Relaxed structures from a DFT study of cyclo[CH(SiCl3)CHCHCHCH] adsorbed on Co/Si-terminated CoSi(100)

They can include metastable forms and reference structures, such as a clean host or a free molecule. Learned potentials proposed many of the starting structures, and made any amorphous part.

A slab (C5Cl3Co48H5Si49), relaxed in rev-vdW-DF2 with the first 48 atoms held:
110
Lattice="12.4992 0 0 -3.1248 9.3744 0 0 0 27.5" pbc="T T F"
Co 0 2.219 6
Co 6.25 2.219 6
Co 3.125 5.344 6
Co 9.374 5.344 6
Co 0 8.469 6
Co 6.25 8.469 6
Si 0.983 0 6.055
Si 7.232 0 6.055
Si 4.107 3.125 6.055
Si 10.357 3.125 6.055
Si 0.983 6.25 6.055
Si 7.232 6.25 6.055
Si 4.687 0.58 6.874
Si 10.937 0.58 6.874
Co 2.468 1.562 6.929
Co 8.718 1.562 6.929
Si 1.562 3.704 6.874
Si 7.812 3.704 6.874
Co -0.657 4.687 6.929
Co 5.593 4.687 6.929
Si -1.562 6.829 6.874
Si 4.687 6.829 6.874
Co 2.468 7.812 6.929
Co 8.718 7.812 6.929
Co 4.687 2.468 8.21
Co 10.937 2.468 8.21
Co 1.562 5.593 8.21
Co 7.812 5.593 8.21
Co -1.562 8.718 8.21
Co 4.687 8.718 8.21
Si 0.58 1.562 8.264
Si 6.829 1.562 8.264
Si 3.704 4.687 8.264
Si 9.954 4.687 8.264
Si 0.58 7.812 8.264
Si 6.829 7.812 8.264
Co 5.344 0 9.138
Co 11.594 0 9.138
Si 3.125 0.983 9.084
Si 9.374 0.983 9.084
Co 2.219 3.125 9.138
Co 8.469 3.125 9.138
Si 0 4.107 9.084
Si 6.25 4.107 9.084
Co -0.906 6.25 9.138
Co 5.344 6.25 9.138
Si 3.125 7.232 9.084
Si 9.374 7.232 9.084
Co 0.014 2.211 10.429
Co 6.26 2.23 10.431
Co 3.137 5.34 10.424
Co 9.395 5.346 10.422
Co 0.015 8.465 10.424
Co 6.265 8.465 10.427
Si 0.987 0.002 10.488
Si 7.232 0.001 10.477
Si 4.107 3.131 10.502
Si 10.363 3.119 10.492
Si 0.986 6.241 10.492
Si 7.236 6.255 10.483
Si 4.69 0.575 11.305
Si 10.955 0.56 11.326
Co 2.486 1.536 11.314
Co 8.73 1.536 11.298
Si 1.571 3.689 11.307
Si 7.831 3.692 11.293
Co -0.632 4.652 11.316
Si -1.538 6.815 11.293
Si 4.701 6.813 11.325
Co 2.477 7.791 11.296
Co 8.733 7.795 11.326
Co 5.59 4.694 11.352
Co 4.732 2.491 12.624
Co 10.978 2.47 12.614
Co 1.619 5.612 12.621
Co 7.861 5.594 12.581
Co -1.508 8.736 12.599
Co 4.714 8.726 12.586
Si 6.86 1.538 12.839
Si 0.609 7.8 12.84
Si 6.83 7.766 12.813
Si 0.596 1.516 12.861
Si 3.735 4.662 12.87
Si 9.994 4.654 12.854
Si 9.435 0.934 13.435
Co 2.204 3.067 13.412
Co 8.471 3.065 13.401
Co -0.895 6.189 13.399
Si 3.184 7.212 13.429
Si 9.507 7.162 13.422
Co 2.208 9.329 13.417
Si 3.216 0.946 13.48
Si 6.369 4.035 13.451
Si 0.099 4.055 13.477
Co 8.444 9.263 13.496
Co 5.371 6.144 13.592
H 8.04 6.336 15.19
C 5.921 6.864 15.475
H 5.627 7.915 15.51
C 5.003 5.807 15.71
H 3.931 5.938 15.858
Cl 11.627 0.02 16.01
C 7.274 6.412 16.005
C 5.73 4.693 16.328
C 7.026 5.035 16.538
H 5.277 3.732 16.574
H 7.815 4.386 16.918
Si 8.104 7.649 17.123
Cl 9.906 6.916 17.759
Cl 6.968 8.226 18.721

A slab (C5Cl3Co48H5Si49), relaxed in rev-vdW-DF2 with the first 48 atoms held:
110
Lattice="12.4992 0 0 -3.1248 9.3744 0 0 0 27.5" pbc="T T F"
Co 0 2.219 6
Co 6.25 2.219 6
Co 3.125 5.344 6
Co 9.374 5.344 6
Co 0 8.469 6
Co 6.25 8.469 6
Si 0.983 0 6.055
Si 7.232 0 6.055
Si 4.107 3.125 6.055
Si 10.357 3.125 6.055
Si 0.983 6.25 6.055
Si 7.232 6.25 6.055
Si 4.687 0.58 6.874
Si 10.937 0.58 6.874
Co 2.468 1.562 6.929
Co 8.718 1.562 6.929
Si 1.562 3.704 6.874
Si 7.812 3.704 6.874
Co -0.657 4.687 6.929
Co 5.593 4.687 6.929
Si -1.562 6.829 6.874
Si 4.687 6.829 6.874
Co 2.468 7.812 6.929
Co 8.718 7.812 6.929
Co 4.687 2.468 8.21
Co 10.937 2.468 8.21
Co 1.562 5.593 8.21
Co 7.812 5.593 8.21
Co -1.562 8.718 8.21
Co 4.687 8.718 8.21
Si 0.58 1.562 8.264
Si 6.829 1.562 8.264
Si 3.704 4.687 8.264
Si 9.954 4.687 8.264
Si 0.58 7.812 8.264
Si 6.829 7.812 8.264
Co 5.344 0 9.138
Co 11.594 0 9.138
Si 3.125 0.983 9.084
Si 9.374 0.983 9.084
Co 2.219 3.125 9.138
Co 8.469 3.125 9.138
Si 0 4.107 9.084
Si 6.25 4.107 9.084
Co -0.906 6.25 9.138
Co 5.344 6.25 9.138
Si 3.125 7.232 9.084
Si 9.374 7.232 9.084
Co 0.016 2.213 10.428
Co 6.259 2.231 10.43
Co 3.137 5.339 10.425
Co 9.396 5.346 10.422
Co 0.011 8.463 10.426
Co 6.266 8.463 10.426
Si 0.986 0.001 10.491
Si 4.106 3.13 10.503
Si 10.365 3.123 10.486
Si 0.986 6.24 10.495
Si 7.238 6.255 10.483
Si 4.106 9.373 10.476
Si 4.689 0.573 11.303
Si 10.958 0.564 11.32
Co 2.482 1.535 11.315
Co 8.727 1.536 11.29
Si 1.573 3.692 11.309
Si 7.832 3.694 11.292
Co -0.629 4.658 11.315
Si -1.545 6.817 11.3
Si 4.703 6.809 11.322
Co 2.476 7.787 11.299
Co 8.734 7.799 11.326
Co 5.592 4.693 11.357
Co 4.73 2.484 12.621
Co 10.98 2.483 12.604
Co 1.623 5.619 12.63
Co 7.864 5.598 12.584
Co -1.52 8.735 12.61
Co 4.713 8.717 12.579
Si 6.862 1.533 12.845
Si 9.994 4.659 12.847
Si 0.602 7.799 12.842
Si 6.836 7.758 12.807
Si 0.592 1.52 12.862
Si 3.736 4.661 12.876
Si 9.443 0.951 13.408
Co 2.203 3.068 13.413
Co 8.473 3.066 13.399
Si 6.375 4.023 13.445
Co -0.902 6.191 13.407
Si 3.195 7.207 13.442
Si 9.485 7.158 13.445
Co 2.211 9.32 13.407
Si 3.214 0.941 13.476
Si 0.099 4.06 13.476
Co 8.431 9.272 13.496
Co 5.375 6.138 13.595
H 5.485 8.86 15.139
H 7.076 6.471 15.547
C 6.024 6.753 15.483
C 4.969 5.827 15.702
H 5.105 4.763 15.893
C 5.549 8.11 15.972
Cl 8.546 9.288 16.03
C 3.828 6.56 16.263
H 2.862 6.107 16.489
C 4.155 7.863 16.46
H 3.49 8.654 16.806
Si 6.755 8.978 17.094
Cl 9.151 1.448 17.602
Cl 7.253 7.924 18.773

A slab (C5Cl3Co48H5Si49), relaxed in rev-vdW-DF2 with the first 48 atoms held:
110
Lattice="12.4992 0 0 -3.1248 9.3744 0 0 0 27.5" pbc="T T F"
Co 0 2.219 6
Co 6.25 2.219 6
Co 3.125 5.344 6
Co 9.374 5.344 6
Co 0 8.469 6
Co 6.25 8.469 6
Si 0.983 0 6.055
Si 7.232 0 6.055
Si 4.107 3.125 6.055
Si 10.357 3.125 6.055
Si 0.983 6.25 6.055
Si 7.232 6.25 6.055
Si 4.687 0.58 6.874
Si 10.937 0.58 6.874
Co 2.468 1.562 6.929
Co 8.718 1.562 6.929
Si 1.562 3.704 6.874
Si 7.812 3.704 6.874
Co -0.657 4.687 6.929
Co 5.593 4.687 6.929
Si -1.562 6.829 6.874
Si 4.687 6.829 6.874
Co 2.468 7.812 6.929
Co 8.718 7.812 6.929
Co 4.687 2.468 8.21
Co 10.937 2.468 8.21
Co 1.562 5.593 8.21
Co 7.812 5.593 8.21
Co -1.562 8.718 8.21
Co 4.687 8.718 8.21
Si 0.58 1.562 8.264
Si 6.829 1.562 8.264
Si 3.704 4.687 8.264
Si 9.954 4.687 8.264
Si 0.58 7.812 8.264
Si 6.829 7.812 8.264
Co 5.344 0 9.138
Co 11.594 0 9.138
Si 3.125 0.983 9.084
Si 9.374 0.983 9.084
Co 2.219 3.125 9.138
Co 8.469 3.125 9.138
Si 0 4.107 9.084
Si 6.25 4.107 9.084
Co -0.906 6.25 9.138
Co 5.344 6.25 9.138
Si 3.125 7.232 9.084
Si 9.374 7.232 9.084
Co 0.018 2.21 10.421
Co 6.256 2.215 10.426
Co 3.137 5.341 10.428
Co 9.387 5.344 10.431
Co 0.015 8.464 10.425
Co 6.267 8.473 10.436
Si 0.989 -0.001 10.488
Si 7.234 -0.001 10.491
Si 4.105 3.122 10.493
Si 10.359 3.132 10.476
Si 0.986 6.249 10.491
Si 7.236 6.25 10.492
Si 4.692 0.57 11.305
Si 10.968 0.568 11.306
Co 2.49 1.534 11.314
Co 8.717 1.568 11.325
Si 1.568 3.691 11.302
Si 7.824 3.691 11.318
Co -0.64 4.657 11.305
Co 5.603 4.668 11.298
Si -1.545 6.816 11.296
Si 4.692 6.824 11.307
Co 2.488 7.789 11.314
Co 8.729 7.802 11.337
Co 4.732 2.498 12.625
Co 10.974 2.484 12.576
Co 1.604 5.614 12.608
Co 7.845 5.58 12.615
Co -1.517 8.73 12.604
Co 4.732 8.746 12.621
Si 0.596 1.527 12.835
Si 6.84 1.541 12.81
Si 9.968 4.632 12.845
Si 3.72 4.676 12.844
Si 6.857 7.768 12.836
Si 0.605 7.792 12.85
Si 9.463 0.921 13.402
Co 2.2 3.065 13.41
Si 6.301 4.083 13.439
Co -0.917 6.184 13.403
Co 5.329 6.199 13.426
Si 9.482 7.146 13.437
Co 2.207 9.325 13.413
Si 3.216 0.941 13.478
Si 0.098 4.066 13.454
Si 3.216 7.199 13.479
Co 8.449 9.293 13.505
Co 8.444 3.001 13.613
H 11.114 2.606 15.136
C 8.996 2.105 15.447
C 8.063 3.2 15.624
H 8.65 1.1 15.729
H 7.018 3.019 15.889
C 10.357 2.596 15.959
Cl 8.61 9.129 15.972
C 8.8 4.331 16.191
C 10.096 4.005 16.402
H 8.354 5.308 16.378
H 10.884 4.676 16.745
Si 11.217 1.441 17.128
Cl 0.459 2.269 17.812
Cl 10.084 0.775 18.695

A slab (C5Cl3Co48H5Si49), relaxed in rev-vdW-DF2 with the first 48 atoms held:
110
Lattice="12.4992 0 0 -3.1248 9.3744 0 0 0 27.5" pbc="T T F"
Co 0 2.219 6
Co 6.25 2.219 6
Co 3.125 5.344 6
Co 9.374 5.344 6
Co 0 8.469 6
Co 6.25 8.469 6
Si 0.983 0 6.055
Si 7.232 0 6.055
Si 4.107 3.125 6.055
Si 10.357 3.125 6.055
Si 0.983 6.25 6.055
Si 7.232 6.25 6.055
Si 4.687 0.58 6.874
Si 10.937 0.58 6.874
Co 2.468 1.562 6.929
Co 8.718 1.562 6.929
Si 1.562 3.704 6.874
Si 7.812 3.704 6.874
Co -0.657 4.687 6.929
Co 5.593 4.687 6.929
Si -1.562 6.829 6.874
Si 4.687 6.829 6.874
Co 2.468 7.812 6.929
Co 8.718 7.812 6.929
Co 4.687 2.468 8.21
Co 10.937 2.468 8.21
Co 1.562 5.593 8.21
Co 7.812 5.593 8.21
Co -1.562 8.718 8.21
Co 4.687 8.718 8.21
Si 0.58 1.562 8.264
Si 6.829 1.562 8.264
Si 3.704 4.687 8.264
Si 9.954 4.687 8.264
Si 0.58 7.812 8.264
Si 6.829 7.812 8.264
Co 5.344 0 9.138
Co 11.594 0 9.138
Si 3.125 0.983 9.084
Si 9.374 0.983 9.084
Co 2.219 3.125 9.138
Co 8.469 3.125 9.138
Si 0 4.107 9.084
Si 6.25 4.107 9.084
Co -0.906 6.25 9.138
Co 5.344 6.25 9.138
Si 3.125 7.232 9.084
Si 9.374 7.232 9.084
Co 0.014 2.217 10.426
Co 6.262 2.231 10.431
Co 3.138 5.341 10.424
Co 9.392 5.34 10.423
Co 0.009 8.465 10.426
Co 6.264 8.463 10.425
Si 7.233 -0.001 10.482
Si 4.108 3.13 10.5
Si 10.363 3.124 10.492
Si 0.983 6.244 10.492
Si 7.236 6.253 10.487
Si -2.143 9.373 10.494
Si 4.688 0.576 11.301
Si 10.947 0.565 11.303
Co 2.483 1.538 11.312
Co 8.733 1.53 11.307
Si 1.571 3.697 11.306
Si 7.836 3.692 11.295
Co -0.631 4.663 11.316
Si -1.557 6.818 11.307
Si 4.706 6.811 11.322
Co 2.473 7.79 11.295
Co 8.735 7.784 11.311
Co 5.596 4.692 11.355
Co 4.735 2.489 12.619
Co 10.985 2.486 12.607
Co 1.621 5.625 12.623
Co 7.868 5.602 12.593
Co -1.522 8.739 12.613
Co 4.715 8.707 12.585
Si 6.868 1.526 12.85
Si 9.991 4.668 12.847
Si 0.598 7.8 12.835
Si 6.845 7.764 12.844
Si 0.606 1.542 12.855
Si 3.733 4.666 12.851
Co 2.21 3.078 13.41
Co 8.48 3.06 13.399
Si 6.382 4.027 13.442
Co -0.912 6.198 13.416
Si 3.183 7.21 13.443
Co 2.207 9.325 13.402
Co 8.448 9.312 13.413
Si 3.216 0.948 13.473
Si 9.472 0.936 13.453
Si 0.101 4.072 13.478
Si 9.466 7.194 13.477
Co 5.362 6.136 13.59
H 5.195 8.897 15.338
C 5.809 6.769 15.528
C 4.875 5.704 15.651
H 6.884 6.628 15.655
H 5.132 4.665 15.859
C 5.129 8.03 16.031
C 3.592 6.268 16.076
H 2.679 5.686 16.205
C 3.714 7.612 16.273
H 2.918 8.298 16.563
Cl 7.912 9.189 17.066
Si 5.982 8.684 17.57
Cl 8.132 0.997 18.212
Cl 6.029 7.302 19.076

A slab (C5Cl3Co48H5Si49), relaxed in rev-vdW-DF2 with the first 48 atoms held:
110
Lattice="12.4992 0 0 -3.1248 9.3744 0 0 0 27.5" pbc="T T F"
Co 0 2.219 6
Co 6.25 2.219 6
Co 3.125 5.344 6
Co 9.374 5.344 6
Co 0 8.469 6
Co 6.25 8.469 6
Si 0.983 0 6.055
Si 7.232 0 6.055
Si 4.107 3.125 6.055
Si 10.357 3.125 6.055
Si 0.983 6.25 6.055
Si 7.232 6.25 6.055
Si 4.687 0.58 6.874
Si 10.937 0.58 6.874
Co 2.468 1.562 6.929
Co 8.718 1.562 6.929
Si 1.562 3.704 6.874
Si 7.812 3.704 6.874
Co -0.657 4.687 6.929
Co 5.593 4.687 6.929
Si -1.562 6.829 6.874
Si 4.687 6.829 6.874
Co 2.468 7.812 6.929
Co 8.718 7.812 6.929
Co 4.687 2.468 8.21
Co 10.937 2.468 8.21
Co 1.562 5.593 8.21
Co 7.812 5.593 8.21
Co -1.562 8.718 8.21
Co 4.687 8.718 8.21
Si 0.58 1.562 8.264
Si 6.829 1.562 8.264
Si 3.704 4.687 8.264
Si 9.954 4.687 8.264
Si 0.58 7.812 8.264
Si 6.829 7.812 8.264
Co 5.344 0 9.138
Co 11.594 0 9.138
Si 3.125 0.983 9.084
Si 9.374 0.983 9.084
Co 2.219 3.125 9.138
Co 8.469 3.125 9.138
Si 0 4.107 9.084
Si 6.25 4.107 9.084
Co -0.906 6.25 9.138
Co 5.344 6.25 9.138
Si 3.125 7.232 9.084
Si 9.374 7.232 9.084
Co 0.017 2.204 10.411
Co 6.269 2.228 10.43
Co 3.13 5.34 10.423
Co 9.386 5.338 10.429
Co 0.022 8.465 10.417
Co 6.274 8.486 10.428
Si 7.239 0.023 10.498
Si 4.107 3.125 10.488
Si 10.349 3.114 10.502
Si 0.982 6.247 10.493
Si 7.237 6.256 10.479
Si -2.131 9.37 10.482
Si 4.697 0.575 11.297
Si 10.975 0.557 11.314
Co 2.493 1.534 11.303
Si 1.562 3.687 11.297
Co -0.651 4.642 11.306
Co 5.59 4.685 11.286
Si -1.539 6.806 11.29
Si 4.682 6.832 11.292
Co 2.484 7.793 11.302
Co 8.739 7.792 11.326
Co 8.717 1.576 11.41
Si 7.822 3.704 11.353
Co 10.962 2.433 12.594
Co 4.732 2.504 12.609
Co 1.598 5.607 12.605
Co 7.835 5.633 12.595
Co -1.489 8.721 12.583
Co 4.729 8.732 12.592
Si 0.607 1.525 12.808
Si 6.859 1.591 12.837
Si 3.715 4.68 12.838
Si 6.858 7.785 12.836
Si 9.958 4.634 12.877
Si 0.624 7.793 12.866
Co 2.203 3.061 13.402
Si 0.088 4.046 13.449
Si 6.253 4.147 13.427
Co -0.899 6.173 13.385
Co 5.302 6.229 13.419
Si 9.512 7.129 13.432
Co 2.217 9.341 13.39
Si 9.501 0.789 13.525
Si 3.228 0.943 13.467
Si 3.199 7.216 13.466
Co 8.552 9.247 13.471
Co 8.342 3.209 13.723
H 10.991 2.309 14.914
C 9.133 1.202 15.376
C 7.846 1.979 15.37
H 6.882 1.477 15.484
C 10.203 2.283 15.714
C 8.063 3.341 15.748
C 9.45 3.578 15.655
H 9.924 4.544 15.834
H 9.131 0.308 16.024
Cl 8.976 9.328 15.966
H 7.31 4.051 16.087
Si 11.349 1.645 17.015
Cl 0.425 2.903 17.371
Cl 10.578 0.98 18.792
